Relaxed point defects in BeZnO2 (Pna21)

Each is one defect in a periodic cell, named by the atoms that it adds and removes. Nearby atoms may have rearranged, and its site needn't be the most stable one. Unless it was free, the lattice is the bulk crystal's, which may come from another functional.

O in place of one Zn atom (Be32O65Zn31, charge -4), loosely relaxed in r2SCAN:
128
Lattice="0 5.9659 -9.5635 0 -5.9659 -9.5635 -10.0908 5.9659 0" pbc="T T T"
O -9.828 6.586 -17.44
O -6.992 5.085 -17.143
Be -0.272 -0.783 -16.787
Be -7.907 3.726 -16.779
Zn -2.825 0.787 -16.695
Zn -5.442 2.223 -16.708
O -0.089 -0.835 -15.17
O -2.813 3.449 -15.149
O -7.771 3.555 -15.123
O -5.282 5.39 -15.086
O -1.079 1.263 -14.941
O -3.368 0.822 -14.777
O -8.168 6.88 -14.791
O -5.644 2.091 -14.741
Zn -1.991 -0.658 -14.456
Be -2.358 2.044 -14.39
Zn -7.108 5.261 -14.393
Be -9.809 6.517 -14.441
Be -4.85 0.698 -14.321
Be -7.209 2.244 -14.348
Zn -9.521 3.633 -14.27
Zn -4.545 3.738 -14.348
O -2.329 2.381 -12.754
Zn -0.282 2.487 -12.786
O -9.834 6.503 -12.782
O -4.844 0.572 -12.662
O -7.332 2.427 -12.696
O -4.783 6.525 -12.672
O -1.971 -0.91 -12.425
O -4.495 3.898 -12.374
O -1.928 4.988 -12.368
O -7.01 5.068 -12.394
O -9.522 3.904 -12.338
Zn -0.477 -3.71 -11.957
Be -2.893 -2.221 -11.967
Be -0.371 -0.716 -11.973
Zn -8.074 0.736 -11.977
Zn -2.971 0.738 -11.985
Zn -5.508 2.257 -11.968
Zn -8.067 6.742 -12.022
Be -5.437 -0.734 -11.932
Be -2.858 3.691 -11.94
Be -7.923 3.75 -11.934
Be -5.393 5.222 -11.938
O -9.479 9.936 -11.913
O -0.248 -0.551 -10.354
O -2.783 -2.387 -10.325
O -5.306 -0.562 -10.287
O -7.802 3.58 -10.318
O -2.803 3.554 -10.294
O -5.283 5.383 -10.3
O -0.326 5.529 -10.231
O -7.658 9.537 -10.242
O -8.104 6.931 -10.062
O -0.54 -3.827 -10.002
O -8.132 0.946 -10.005
O -3.094 0.92 -10.013
O -5.594 2.066 -10
O -0.603 2.061 -10.004
O -3.055 6.896 -10.029
O -5.552 8.003 -9.995
Zn -9.648 9.651 -9.821
Zn -4.592 -2.25 -9.583
Zn -2.056 -0.702 -9.61
Be -2.13 2.227 -9.57
Be -7.2 2.25 -9.577
Zn -7.123 5.286 -9.618
Be -4.631 6.707 -9.551
Be -9.756 6.794 -9.646
Be -2.128 -3.705 -9.538
Zn -7.126 -0.687 -9.535
Be -4.665 0.75 -9.536
Be -9.772 0.817 -9.474
Zn -4.593 3.705 -9.529
Zn -9.631 3.755 -9.546
Zn -2.096 5.235 -9.539
Be -7.153 8.206 -9.541
O -7.276 2.419 -7.98
O -9.782 6.603 -8.04
O -2.203 -3.53 -7.931
O -4.748 0.587 -7.896
O -2.286 2.391 -7.891
O -4.71 6.535 -7.905
O -7.242 8.352 -7.905
O -9.467 9.841 -7.756
O -1.967 -0.929 -7.681
O -6.988 5.111 -7.685
O -4.491 -2.066 -7.619
O -4.506 3.903 -7.569
O -9.473 3.992 -7.636
O -1.942 5.021 -7.585
Be -2.855 -2.254 -7.207
Be -5.379 -0.731 -7.164
Be -0.335 -0.639 -7.235
Zn -8.049 0.794 -7.192
Zn -0.434 2.277 -7.218
Be -7.871 3.762 -7.19
Zn -8.043 6.7 -7.169
Zn -5.516 2.242 -7.114
Be -2.883 3.721 -7.139
Be -5.422 5.249 -7.145
Zn -2.897 0.683 -7.04
Zn -0.328 -3.395 -6.619
O -0.4 -0.149 -5.788
O -7.563 3.51 -5.692
O -2.839 3.615 -5.503
O -5.489 5.396 -5.508
O -3.102 0.982 -5.155
O -5.589 2.018 -5.157
O -0.592 2.208 -5.198
O -8.157 6.922 -5.2
O 0 -2.564 -4.864
Be -4.634 0.747 -4.759
Be -7.263 2.276 -4.808
Be -2.204 2.271 -4.775
Zn -4.676 3.76 -4.812
Zn -7.397 5.125 -4.779
Be -9.826 6.804 -4.84
Zn -1.433 -1.316 -4.729
O -9.878 6.549 -3.164
O -2.279 2.431 -3.119
O -7.329 2.453 -3.145
O -4.516 3.912 -2.812
O -7.033 5.077 -2.804
Zn -2.921 0.681 -2.5
Zn -5.511 2.241 -2.42
Be -0.342 -0.729 -2.289
Be -7.915 3.758 -2.306

O in place of one Zn atom (Be32O65Zn31, charge +1, atomic moments summing to 0.9 μB), loosely relaxed in r2SCAN:
128
Lattice="0 5.9659 -9.5635 0 -5.9659 -9.5635 -10.0908 5.9659 0" pbc="T T T"
O -9.84 6.543 -17.473
O -7.007 5.059 -17.151
Zn -2.968 0.74 -16.755
Zn -5.474 2.246 -16.753
Be -0.351 -0.76 -16.746
Be -7.922 3.73 -16.743
O -0.232 -0.634 -15.101
O -2.763 3.541 -15.107
O -7.83 3.554 -15.099
O -5.309 5.398 -15.089
O -3.113 0.886 -14.782
O -0.658 1.877 -14.822
O -5.594 2.068 -14.781
O -8.128 6.902 -14.777
Zn -2.061 -0.744 -14.382
Be -2.173 2.202 -14.35
Zn -9.64 3.667 -14.359
Zn -4.579 3.714 -14.365
Zn -7.122 5.212 -14.365
Be -4.688 0.743 -14.341
Be -7.183 2.263 -14.34
Be -9.742 6.683 -14.344
O -4.794 0.568 -12.703
O -7.295 2.407 -12.7
O -2.275 2.405 -12.715
O -9.822 6.518 -12.713
O -4.79 6.551 -12.713
O -1.967 -0.924 -12.405
O -9.536 3.873 -12.389
O -4.48 3.907 -12.395
O -1.941 5.049 -12.407
O -7.011 5.054 -12.393
O -9.512 9.866 -12.151
Zn -0.448 2.252 -12.056
Zn -0.463 -3.746 -11.974
Be -2.871 -2.245 -11.961
Be -0.366 -0.752 -11.971
Zn -2.974 0.732 -11.974
Zn -5.48 2.254 -11.96
Be -7.915 3.724 -11.959
Be -2.872 3.723 -11.957
Be -5.398 5.223 -11.96
Be -5.386 -0.747 -11.933
Zn -7.998 0.751 -11.91
Zn -8.035 6.686 -11.944
O -2.772 -2.416 -10.323
O -5.292 -0.571 -10.304
O -0.262 -0.564 -10.335
O -7.811 3.557 -10.319
O -2.771 3.559 -10.324
O -5.295 5.393 -10.322
O -0.266 5.416 -10.296
O -7.779 9.522 -10.288
O -0.564 -3.919 -10.013
O -8.12 0.924 -9.959
O -3.079 0.915 -9.997
O -5.604 2.07 -9.982
O -0.553 2.06 -10.025
O -8.118 6.889 -9.989
O -3.079 6.876 -9.997
O -5.589 8.027 -9.987
Zn -9.656 3.698 -9.689
Be -2.162 -3.736 -9.563
Zn -4.58 -2.252 -9.573
Zn -7.098 -0.729 -9.554
Zn -2.075 -0.737 -9.601
Be -4.682 0.749 -9.557
Be -2.151 2.236 -9.583
Zn -4.579 3.718 -9.582
Zn -7.102 5.238 -9.597
Zn -2.073 5.229 -9.566
Be -9.735 6.722 -9.589
Be -4.679 6.706 -9.558
Zn -9.63 9.677 -9.631
Be -9.738 0.752 -9.535
Be -7.206 2.248 -9.55
Be -7.188 8.203 -9.545
O -2.261 -3.551 -7.933
O -4.787 0.58 -7.914
O -7.334 2.442 -7.884
O -2.258 2.409 -7.937
O -9.822 6.529 -7.934
O -4.787 6.525 -7.921
O -7.289 8.381 -7.914
O -9.567 3.884 -7.732
O -4.477 -2.057 -7.601
O -1.943 -0.909 -7.598
O -4.488 3.895 -7.604
O -7.026 5.048 -7.615
O -1.965 5.043 -7.597
O -9.524 9.855 -7.638
Be -0.341 -0.792 -7.336
Be -8.014 3.789 -7.327
Be -2.872 -2.243 -7.179
Be -5.399 -0.742 -7.164
Zn -8.032 0.734 -7.194
Zn -2.972 0.743 -7.2
Zn -5.504 2.254 -7.201
Zn -0.446 2.255 -7.223
Be -2.875 3.72 -7.174
Be -5.404 5.212 -7.177
Zn -8.004 6.719 -7.2
Zn -0.455 -3.701 -7.135
O -0.071 -0.679 -5.572
O -2.769 3.52 -5.536
O -8.153 3.851 -5.549
O -5.329 5.374 -5.531
O -3.06 0.868 -5.215
O -0.544 1.97 -5.237
O -5.662 2.099 -5.214
O -8.098 6.917 -5.221
O -9.492 4.037 -5.055
Zn -2.046 -0.798 -4.794
Be -4.683 0.729 -4.777
Be -2.159 2.198 -4.787
Zn -4.569 3.72 -4.792
Be -7.179 2.072 -4.659
Zn -7.073 5.338 -4.712
Be -9.628 6.759 -4.724
O -2.259 2.394 -3.157
O -7.312 2.41 -3.129
O -9.79 6.516 -3.146
O -4.482 3.898 -2.827
O -7.005 5.054 -2.797
Be -0.352 -0.74 -2.367
Zn -2.979 0.725 -2.399
Zn -5.479 2.257 -2.38
Be -7.902 3.733 -2.354

O in place of one Zn atom (Be32O65Zn31, charge -1, atomic moments summing to 0.9 μB), loosely relaxed in r2SCAN:
128
Lattice="0 5.9659 -9.5635 0 -5.9659 -9.5635 -10.0908 5.9659 0" pbc="T T T"
O -9.845 6.585 -17.457
O -6.996 5.063 -17.157
Be -0.338 -0.743 -16.755
Be -7.917 3.734 -16.762
Zn -2.937 0.754 -16.74
Zn -5.471 2.24 -16.749
O -0.242 -0.659 -15.115
O -7.811 3.546 -15.112
O -2.793 3.53 -15.109
O -5.283 5.376 -15.091
O -3.147 0.877 -14.775
O -5.614 2.053 -14.777
O -8.14 6.863 -14.779
O -0.684 1.845 -14.748
Zn -2.064 -0.734 -14.386
Be -7.203 2.228 -14.353
Zn -9.607 3.701 -14.353
Zn -4.602 3.686 -14.352
Zn -7.115 5.237 -14.373
Be -9.768 6.671 -14.354
Be -4.722 0.71 -14.343
Be -2.168 2.173 -14.348
O -4.795 0.559 -12.698
O -7.311 2.398 -12.712
O -2.297 2.406 -12.705
O -9.819 6.495 -12.704
O -4.768 6.52 -12.698
O -1.965 -0.931 -12.401
O -9.529 3.874 -12.384
O -4.493 3.892 -12.386
O -7.001 5.041 -12.397
O -1.972 5.044 -12.35
Zn -0.402 2.305 -12.187
O -9.498 9.881 -12.124
Zn -0.461 -3.728 -11.956
Be -2.884 -2.243 -11.963
Be -0.354 -0.755 -11.959
Zn -8.03 0.719 -11.959
Zn -2.968 0.726 -11.974
Zn -5.499 2.234 -11.967
Be -7.916 3.721 -11.96
Zn -8.018 6.707 -11.989
Be -5.411 -0.752 -11.95
Be -2.886 3.708 -11.929
Be -5.399 5.21 -11.947
O -2.777 -2.421 -10.32
O -5.292 -0.57 -10.308
O -0.251 -0.581 -10.326
O -7.804 3.549 -10.332
O -2.79 3.549 -10.303
O -5.286 5.385 -10.31
O -0.287 5.457 -10.282
O -7.735 9.52 -10.275
O -0.563 2.06 -10.057
O -0.552 -3.88 -9.998
O -8.129 0.919 -9.993
O -3.076 0.91 -9.998
O -5.595 2.055 -9.999
O -8.111 6.893 -10.017
O -3.066 6.884 -9.967
O -5.571 8.011 -9.996
Zn -9.624 9.681 -9.73
Zn -4.591 -2.256 -9.586
Zn -7.104 -0.719 -9.562
Zn -2.069 -0.739 -9.61
Be -4.676 0.743 -9.556
Be -7.202 2.232 -9.565
Be -2.137 2.229 -9.591
Zn -9.614 3.706 -9.599
Zn -4.598 3.703 -9.554
Zn -7.113 5.236 -9.592
Zn -2.071 5.219 -9.555
Be -9.734 6.743 -9.623
Be -7.177 8.199 -9.556
Be -2.14 -3.722 -9.536
Be -9.75 0.769 -9.523
Be -4.669 6.701 -9.547
O -9.815 6.577 -7.974
O -2.217 -3.544 -7.91
O -4.774 0.576 -7.912
O -7.306 2.408 -7.949
O -2.256 2.412 -7.932
O -4.763 6.528 -7.91
O -7.281 8.371 -7.918
O -9.52 3.928 -7.654
O -9.505 9.881 -7.682
O -4.472 -2.067 -7.61
O -1.945 -0.911 -7.624
O -4.496 3.888 -7.589
O -1.965 5.041 -7.59
O -7.004 5.066 -7.632
Be -0.329 -0.737 -7.356
Be -2.862 -2.247 -7.185
Be -5.391 -0.747 -7.169
Zn -8.031 0.748 -7.181
Zn -2.958 0.739 -7.194
Zn -0.427 2.297 -7.244
Be -7.92 3.73 -7.155
Be -2.886 3.723 -7.164
Be -5.412 5.219 -7.154
Zn -8.006 6.701 -7.202
Zn -5.524 2.244 -7.149
Zn -0.398 -3.628 -6.999
O -0.203 -0.421 -5.687
O -7.765 3.524 -5.599
O -2.796 3.529 -5.528
O -5.365 5.383 -5.52
O -3.037 0.864 -5.209
O -5.581 2.032 -5.195
O -0.55 2.077 -5.244
O -8.129 6.883 -5.218
O -0.162 -1.643 -5.073
Be -4.679 0.731 -4.771
Be -2.162 2.226 -4.782
Be -7.282 2.265 -4.79
Zn -4.627 3.718 -4.802
Zn -7.222 5.145 -4.784
Zn -2.146 -0.814 -4.714
Be -9.687 6.829 -4.741
O -9.84 6.534 -3.17
O -7.314 2.419 -3.142
O -2.264 2.399 -3.147
O -4.49 3.89 -2.824
O -7.008 5.057 -2.815
Be -0.331 -0.775 -2.372
Zn -2.974 0.737 -2.365
Zn -5.508 2.239 -2.416
Be -7.932 3.733 -2.365

O in place of one Zn atom (Be32O65Zn31, charge -3, atomic moments summing to 0.9 μB), loosely relaxed in r2SCAN:
128
Lattice="0 5.9659 -9.5635 0 -5.9659 -9.5635 -10.0908 5.9659 0" pbc="T T T"
O -9.837 6.604 -17.438
O -6.993 5.086 -17.154
Be -0.304 -0.77 -16.771
Be -7.913 3.739 -16.773
Zn -2.903 0.759 -16.724
Zn -5.46 2.235 -16.72
O -0.165 -0.791 -15.138
O -2.821 3.447 -15.14
O -7.784 3.572 -15.116
O -5.289 5.395 -15.092
O -0.985 1.42 -14.917
O -3.301 0.801 -14.78
O -5.618 2.092 -14.751
O -8.175 6.879 -14.789
Zn -2.024 -0.705 -14.426
Be -2.344 2.061 -14.385
Zn -7.107 5.267 -14.381
Be -9.791 6.554 -14.412
Be -4.815 0.699 -14.327
Be -7.195 2.258 -14.346
Zn -9.556 3.635 -14.301
Zn -4.56 3.751 -14.348
O -9.831 6.516 -12.761
O -4.819 0.578 -12.673
O -7.312 2.438 -12.696
O -2.327 2.383 -12.748
O -4.782 6.531 -12.681
Zn -0.326 2.442 -12.569
O -1.965 -0.912 -12.419
O -9.518 3.912 -12.356
O -4.491 3.907 -12.376
O -1.918 4.991 -12.373
O -7.008 5.075 -12.392
Zn -0.47 -3.692 -11.958
Be -2.888 -2.226 -11.965
Be -0.365 -0.718 -11.968
Zn -8.049 0.749 -11.977
Zn -2.967 0.729 -11.967
Zn -5.497 2.256 -11.966
Zn -8.052 6.74 -12.003
O -9.466 9.971 -12.005
Be -5.421 -0.729 -11.938
Be -2.868 3.701 -11.941
Be -7.916 3.754 -11.94
Be -5.395 5.23 -11.939
O -2.779 -2.387 -10.321
O -5.295 -0.556 -10.293
O -0.253 -0.549 -10.347
O -7.801 3.582 -10.318
O -2.8 3.557 -10.302
O -5.29 5.388 -10.303
O -7.691 9.543 -10.253
O -0.313 5.517 -10.235
O -0.543 -3.832 -10
O -8.13 0.948 -9.997
O -3.079 0.916 -10.005
O -5.592 2.067 -9.999
O -0.584 2.076 -10.04
O -8.109 6.928 -10.042
O -3.06 6.894 -10.033
O -5.564 8.015 -9.999
Zn -9.642 9.673 -9.798
Be -2.138 -3.71 -9.556
Zn -4.594 -2.247 -9.588
Zn -7.114 -0.687 -9.551
Zn -2.051 -0.715 -9.576
Be -2.127 2.233 -9.58
Be -7.198 2.257 -9.569
Zn -9.623 3.76 -9.566
Zn -2.094 5.234 -9.554
Zn -7.123 5.283 -9.598
Be -4.648 6.712 -9.566
Be -9.753 6.788 -9.634
Be -9.76 0.817 -9.495
Be -4.66 0.753 -9.537
Zn -4.593 3.71 -9.543
Be -7.166 8.214 -9.543
O -7.283 2.425 -7.962
O -9.808 6.597 -8.013
O -2.22 -3.547 -7.932
O -4.751 0.586 -7.9
O -2.277 2.401 -7.91
O -4.742 6.539 -7.917
O -7.263 8.365 -7.907
O -7.006 5.104 -7.66
O -9.483 9.871 -7.729
O -4.488 -2.065 -7.621
O -1.958 -0.93 -7.635
O -4.507 3.908 -7.582
O -9.494 3.96 -7.639
O -1.952 5.036 -7.593
Be -2.868 -2.252 -7.194
Be -5.382 -0.731 -7.167
Be -0.32 -0.67 -7.199
Zn -8.033 0.783 -7.19
Zn -0.435 2.293 -7.227
Be -2.888 3.721 -7.152
Be -7.897 3.758 -7.164
Zn -8.05 6.708 -7.163
Zn -2.915 0.701 -7.063
Zn -5.512 2.244 -7.127
Be -5.432 5.243 -7.15
Zn -0.378 -3.538 -6.897
O -0.26 -0.294 -5.703
O -7.647 3.535 -5.643
O -2.834 3.583 -5.519
O -5.452 5.393 -5.514
O -3.09 0.951 -5.164
O -5.598 2.03 -5.172
O -0.582 2.158 -5.225
O -8.129 6.941 -5.196
O -0.092 -2.728 -4.857
Be -4.636 0.748 -4.768
Be -2.196 2.242 -4.786
Be -7.275 2.286 -4.801
Zn -4.664 3.747 -4.81
Zn -7.335 5.164 -4.781
Be -9.782 6.782 -4.821
Zn -1.502 -1.305 -4.73
O -2.27 2.429 -3.131
O -7.33 2.451 -3.141
O -9.859 6.574 -3.148
O -4.505 3.912 -2.815
O -7.012 5.086 -2.803
Zn -2.923 0.686 -2.508
Zn -5.509 2.245 -2.422
Be -0.329 -0.705 -2.304
Be -7.907 3.77 -2.327

O in place of one Be atom (Be31O65Zn32, charge +2), loosely relaxed in r2SCAN:
128
Lattice="0 5.9659 -9.5635 0 -5.9659 -9.5635 -10.0908 5.9659 0" pbc="T T T"
O -9.858 6.527 -17.302
O -7.017 5.04 -17.173
Be -0.42 -0.842 -16.678
Zn -3.007 0.744 -16.703
Zn -5.506 2.247 -16.749
Be -7.913 3.722 -16.718
O -0.272 -0.584 -15.092
O -2.787 3.547 -15.098
O -7.819 3.556 -15.103
O -5.304 5.395 -15.103
O -3.077 0.915 -14.757
O -5.6 2.065 -14.785
O -0.558 2.062 -14.773
O -8.131 6.87 -14.787
Be -7.198 2.241 -14.355
Zn -9.617 3.711 -14.354
Zn -4.604 3.717 -14.359
Zn -2.092 -0.747 -14.344
Be -4.691 0.746 -14.343
Be -2.175 2.237 -14.335
Zn -7.105 5.23 -14.346
Be -9.731 6.705 -14.341
O -4.788 0.57 -12.713
O -7.292 2.425 -12.722
O -2.257 2.425 -12.706
O -9.833 6.535 -12.713
O -4.792 6.542 -12.715
O -1.965 -0.918 -12.383
O -9.519 3.911 -12.393
O -4.464 3.915 -12.387
O -7.002 5.051 -12.38
O -1.937 5.078 -12.381
Zn -0.456 -3.688 -12.031
Be -2.894 -2.226 -11.971
Be -5.389 -0.751 -11.976
Be -0.36 -0.745 -11.96
Zn -7.965 0.73 -12.031
Zn -2.976 0.736 -11.974
Zn -0.454 2.232 -11.98
Zn -5.476 2.258 -11.986
Be -7.911 3.731 -11.961
Be -2.872 3.73 -11.963
Be -5.398 5.226 -11.96
Zn -8.021 6.691 -11.971
O -2.824 -2.387 -10.318
O -5.256 -0.574 -10.338
O -0.258 -0.568 -10.32
O -7.818 3.545 -10.319
O -2.749 3.572 -10.319
O -5.296 5.401 -10.321
O -7.822 9.518 -10.328
O -0.724 -3.666 -10.103
O -7.809 0.869 -10.113
O -0.238 5.491 -10.052
O -3.065 0.928 -10
O -5.552 2.087 -10.01
O -0.558 2.053 -10.007
O -8.127 6.88 -9.998
O -3.092 6.897 -10.014
O -5.607 8.035 -10.012
Be -2.262 -3.7 -9.552
Zn -4.621 -2.248 -9.57
Zn -7.032 -0.795 -9.568
Zn -2.069 -0.723 -9.579
Be -4.663 0.751 -9.57
Be -2.163 2.233 -9.56
Be -7.144 2.267 -9.572
Zn -9.611 3.743 -9.577
Zn -4.594 3.726 -9.588
Zn -7.11 5.232 -9.584
Be -9.725 6.687 -9.56
Be -4.714 6.721 -9.568
Be -7.192 8.179 -9.571
O -9.819 0.594 -9.508
Zn -2.275 5.232 -9.503
Zn -9.538 9.489 -9.486
O -2.292 -3.566 -7.928
O -4.797 0.563 -7.939
O -7.313 2.402 -7.947
O -2.267 2.41 -7.929
O -9.834 6.527 -7.923
O -4.791 6.536 -7.937
O -7.321 8.381 -7.939
O -4.495 -2.069 -7.609
O -1.968 -0.923 -7.604
O -9.535 3.897 -7.61
O -4.485 3.898 -7.62
O -7.011 5.042 -7.613
O -1.982 5.049 -7.597
O -9.554 9.854 -7.587
Zn -0.507 -3.645 -7.159
Be -2.9 -2.233 -7.169
Be -5.399 -0.75 -7.167
Be -0.363 -0.748 -7.169
Zn -7.947 0.739 -7.17
Zn -2.99 0.727 -7.195
Zn -5.489 2.247 -7.19
Zn -0.478 2.208 -7.159
Be -7.92 3.725 -7.183
Be -2.9 3.707 -7.163
Be -5.405 5.216 -7.18
Zn -8.014 6.694 -7.193
O -0.256 -0.577 -5.514
O -7.824 3.542 -5.548
O -2.786 3.549 -5.541
O -5.293 5.398 -5.549
O -3.085 0.92 -5.22
O -5.611 2.063 -5.223
O -0.555 2.063 -5.199
O -8.118 6.879 -5.219
Zn -2.105 -0.731 -4.847
Be -4.697 0.748 -4.789
Be -7.211 2.23 -4.788
Be -2.178 2.239 -4.788
Zn -9.62 3.692 -4.822
Zn -4.604 3.714 -4.807
Zn -7.102 5.221 -4.826
Be -9.712 6.722 -4.811
O -7.333 2.41 -3.154
O -2.274 2.42 -3.156
O -9.805 6.553 -3.133
O -7 5.027 -2.85
O -9.55 3.927 -2.799
O -4.489 3.894 -2.841
Be -0.372 -0.761 -2.698
Zn -2.992 0.758 -2.431
Zn -5.511 2.254 -2.428
Be -7.913 3.732 -2.406

O in place of one Be atom (Be31O65Zn32, charge -2), loosely relaxed in r2SCAN:
128
Lattice="0 5.9659 -9.5635 0 -5.9659 -9.5635 -10.0908 5.9659 0" pbc="T T T"
O -9.803 6.385 -17.157
O -4.501 3.885 -17.137
O -6.989 5.003 -17.144
Zn -2.939 0.722 -16.737
Zn -5.504 2.229 -16.733
Be -7.923 3.703 -16.716
Be -0.348 -0.819 -16.602
O -7.81 3.529 -15.083
O -2.79 3.53 -15.106
O -5.292 5.377 -15.084
O -0.3 -0.678 -14.958
O -3.091 0.894 -14.768
O -0.583 2.022 -14.83
O -5.6 2.057 -14.771
O -8.123 6.874 -14.771
Be -2.14 2.214 -14.364
Zn -7.126 5.235 -14.397
Be -9.754 6.69 -14.378
Zn -2.115 -0.764 -14.309
Be -4.692 0.744 -14.328
Be -7.203 2.219 -14.321
Zn -9.6 3.662 -14.319
Zn -4.587 3.699 -14.335
O -4.789 0.583 -12.698
O -7.307 2.396 -12.708
O -2.258 2.4 -12.708
O -9.847 6.532 -12.693
O -4.766 6.535 -12.712
O -1.985 5.037 -12.456
O -9.493 3.896 -12.361
O -4.485 3.89 -12.376
O -6.989 5.062 -12.422
O -1.984 -0.941 -12.34
Zn -0.459 -3.734 -12.108
Be -2.967 -2.236 -11.952
Zn -0.438 2.262 -11.958
Be -7.872 3.728 -11.955
Be -5.392 5.22 -11.966
Zn -8.032 6.692 -11.986
Be -0.35 -0.763 -11.937
Be -5.436 -0.727 -11.947
Zn -2.981 0.74 -11.95
Zn -5.523 2.237 -11.908
Be -2.861 3.729 -11.946
Zn -8.111 0.739 -11.834
O -0.274 5.233 -10.45
O -1.038 -3.476 -10.317
O -3.052 -2.36 -10.322
O -0.242 -0.574 -10.3
O -5.283 -0.539 -10.331
O -7.655 3.596 -10.341
O -2.717 3.585 -10.316
O -5.281 5.413 -10.33
O -7.83 9.493 -10.324
O -7.713 0.932 -10.022
O -3.03 0.898 -9.982
O -0.536 2.066 -9.988
O -8.131 6.866 -9.999
O -3.129 6.872 -9.989
O -5.632 8.012 -9.994
O -5.432 2.145 -9.948
Be -2.413 -3.653 -9.582
Zn -7.136 -0.774 -9.563
Zn -2.068 -0.817 -9.615
Be -4.653 0.757 -9.563
O -9.965 1.995 -9.557
Be -7.068 2.253 -9.566
Be -2.136 2.251 -9.572
Zn -4.486 3.793 -9.565
Zn -7.055 5.271 -9.565
Be -9.744 6.723 -9.562
Be -4.693 6.707 -9.558
Be -7.233 8.185 -9.572
Zn -4.773 -2.205 -9.519
Zn -9.42 3.84 -9.545
Zn -1.9 5.335 -9.538
Zn -9.631 9.74 -9.526
O -2.318 -3.56 -7.958
O -4.78 0.546 -7.918
O -2.271 2.41 -7.922
O -7.258 2.456 -7.917
O -9.84 6.53 -7.922
O -4.775 6.539 -7.913
O -7.307 8.355 -7.926
O -1.959 -0.946 -7.619
O -4.482 3.918 -7.582
O -1.967 5.025 -7.571
O -6.989 5.075 -7.596
Zn -0.388 -3.802 -7.479
O -9.485 3.938 -7.544
O -9.53 9.785 -7.543
Zn -8.002 0.75 -7.295
Be -2.881 -2.262 -7.174
Be -5.406 -0.763 -7.152
Be -0.347 -0.765 -7.17
Zn -2.961 0.711 -7.232
Zn -5.468 2.242 -7.199
Zn -0.475 2.212 -7.17
Be -2.883 3.73 -7.165
Be -5.396 5.233 -7.153
Zn -8.036 6.694 -7.181
Be -7.892 3.741 -7.146
O -0.27 -0.575 -5.541
O -2.81 3.541 -5.534
O -7.787 3.554 -5.521
O -5.322 5.405 -5.521
O -3.087 0.902 -5.253
O -5.597 2.042 -5.224
O -0.579 2.046 -5.188
O -8.136 6.881 -5.222
Zn -9.657 3.647 -4.907
Zn -2.08 -0.751 -4.834
Be -4.681 0.734 -4.785
Be -7.212 2.213 -4.784
Be -2.21 2.227 -4.788
Zn -4.631 3.714 -4.816
Zn -7.139 5.24 -4.752
Be -9.736 6.683 -4.783
O -2.345 2.413 -3.171
O -9.833 6.515 -3.168
O -7.29 2.393 -3.142
O -9.513 3.859 -2.932
O -4.544 3.915 -2.869
O -7.032 5.049 -2.815
Be -0.358 -0.813 -2.427
Zn -2.95 0.71 -2.384
Zn -5.487 2.242 -2.405
Be -7.934 3.72 -2.414
